Relaxed structures: F-43m CdSe(110) on P21/m HfS3(001)

2 cells of CdSe(110) on 3 of HfS3(001), with [001] along [1-10]; the film is strained by +2.1% and +1.8% in the plane and −1.8% along its normal. The learned potential PET-MAD placed the film on the substrate, for up to three pairs of terminations. DFT then relaxed up to 6 Å on each side of the interface, with the rest of the substrate held and the rest of the film rigid, and the same atoms of each slab alone.

The interface (22 Cd, 18 Hf, 54 S and 22 Se atoms), relaxed in r2SCAN+rVV10:
116
Lattice="3.5909 5.0957 0 -7.1818 5.0957 0 0 0 61.44" pbc="T T F"
S -6.282 4.937 6.645
S -2.692 4.937 6.645
S 0.899 4.937 6.645
S -2.698 1.917 6.654
S 0.893 1.917 6.654
S -2.698 7.012 6.654
Hf -0.899 0.877 8.204
Hf -4.49 5.973 8.204
Hf -0.899 5.973 8.204
S -4.49 3.425 9.104
S -0.899 3.425 9.104
S -4.49 8.521 9.104
S -6.285 5.97 10.052
S -2.694 5.97 10.052
S 0.897 5.97 10.052
Hf -2.693 3.424 10.949
Hf 0.898 3.423 10.949
Hf -2.693 8.519 10.949
S -0.898 2.38 12.495
S -4.489 4.452 12.51
S -0.898 4.452 12.51
S 2.693 4.452 12.51
S -4.489 7.475 12.495
S -0.898 7.475 12.495
S -2.693 3.098 15.568
S 0.898 3.098 15.568
S -6.284 6.12 15.552
S -2.693 6.12 15.552
S 0.898 6.12 15.552
S -2.693 8.193 15.568
Hf -0.898 2.054 17.113
Hf -4.489 7.149 17.113
Hf -0.898 7.149 17.113
S -4.489 4.603 18.014
S -0.898 4.603 18.014
S 2.693 4.603 18.014
S -2.693 2.053 18.966
S 0.898 2.053 18.966
S -2.693 7.149 18.966
Hf -6.284 4.602 19.868
Hf -2.693 4.602 19.868
Hf 0.898 4.602 19.868
S -4.489 3.558 21.413
S -0.898 3.558 21.413
S -4.489 5.631 21.428
S -0.898 5.631 21.428
S 2.693 5.631 21.428
S -4.489 8.654 21.413
S -2.693 2.203 24.471
S 0.898 2.203 24.471
S -2.693 4.276 24.486
S 0.898 4.276 24.486
S -2.693 7.299 24.471
S -2.693 9.372 24.486
Hf -4.489 3.232 26.032
Hf -0.898 3.232 26.032
Hf -4.489 8.328 26.032
S -0.897 0.682 26.935
S -4.485 5.783 26.931
S -0.896 5.78 26.935
S -2.691 3.232 27.885
S 0.9 3.231 27.887
S -2.695 8.325 27.886
Hf -6.276 5.772 28.785
Hf -2.691 5.777 28.79
Hf 0.897 5.787 28.79
S -0.876 1.727 30.315
S -4.475 4.722 30.313
S 2.676 4.744 30.349
S -0.912 6.828 30.346
S -0.891 4.746 30.364
S -4.486 6.799 30.366
Se -2.572 2.511 33.323
Se -6.176 5.044 33.364
Cd 2.091 5.334 33.948
Cd -1.481 7.871 33.934
Cd -1.71 3.7 35.497
Cd -5.293 6.257 35.507
Se 0.955 3.663 35.595
Se -2.628 6.209 35.587
Se -2.615 2.397 37.665
Se -6.205 4.945 37.669
Cd 1.898 4.985 37.719
Cd -1.695 7.531 37.716
Cd -1.707 3.687 39.802
Se 0.964 3.651 39.802
Cd -5.298 6.235 39.802
Se -2.627 6.199 39.802
Se -2.627 2.377 41.924
Se -6.217 4.925 41.924
Cd 1.884 4.961 41.924
Cd -1.707 7.509 41.924
Cd -1.707 3.687 44.046
Se 0.964 3.651 44.046
Cd -5.298 6.235 44.046
Se -2.627 6.199 44.046
Se -2.627 2.377 46.168
Se -6.217 4.925 46.168
Cd 1.884 4.961 46.169
Cd -1.707 7.509 46.169
Cd -1.707 3.687 48.291
Se 0.964 3.651 48.291
Cd -5.298 6.235 48.291
Se -2.627 6.199 48.291
Se -2.595 2.405 50.441
Se -6.186 4.953 50.441
Cd 1.914 4.986 50.36
Cd -1.677 7.534 50.36
Se 0.99 3.667 52.495
Se -2.601 6.215 52.495
Cd -1.679 3.706 52.631
Cd -5.269 6.254 52.631
Cd 2.175 5.349 54.097
Cd -1.416 7.897 54.097
Se -2.524 2.496 54.8
Se -6.115 5.044 54.8

The strained slab of F-43m CdSe(110) alone (22 Cd and 22 Se atoms), relaxed in r2SCAN+rVV10:
44
Lattice="3.5909 5.0957 0 -7.1818 5.0957 0 0 0 34.56" pbc="T T F"
Se -2.527 2.491 6.529
Se -6.119 5.037 6.529
Cd 2.174 5.347 7.231
Cd -1.417 7.894 7.231
Cd -1.678 3.704 8.696
Cd -5.269 6.252 8.695
Se 0.99 3.663 8.833
Se -2.601 6.211 8.833
Se -2.595 2.401 10.881
Se -6.185 4.948 10.88
Cd 1.916 4.983 10.964
Cd -1.675 7.531 10.965
Se 0.965 3.645 13.033
Cd -1.707 3.681 13.033
Cd -5.298 6.229 13.033
Se -2.626 6.193 13.033
Se -2.626 2.372 15.155
Se -6.217 4.919 15.155
Cd 1.884 4.955 15.155
Cd -1.707 7.503 15.155
Se 0.965 3.645 17.277
Cd -1.707 3.681 17.277
Cd -5.298 6.229 17.277
Se -2.626 6.193 17.277
Se -2.626 2.372 19.399
Se -6.217 4.919 19.399
Cd 1.884 4.955 19.399
Cd -1.707 7.503 19.399
Se 0.965 3.645 21.521
Cd -1.707 3.681 21.522
Cd -5.298 6.229 21.522
Se -2.626 6.193 21.521
Cd 1.915 4.98 23.59
Cd -1.676 7.528 23.59
Se -2.595 2.399 23.672
Se -6.186 4.947 23.672
Se 0.991 3.661 25.726
Se -2.6 6.209 25.726
Cd -1.678 3.7 25.862
Cd -5.269 6.248 25.862
Cd 2.176 5.343 27.328
Cd -1.415 7.891 27.328
Se -2.523 2.49 28.031
Se -6.114 5.038 28.031
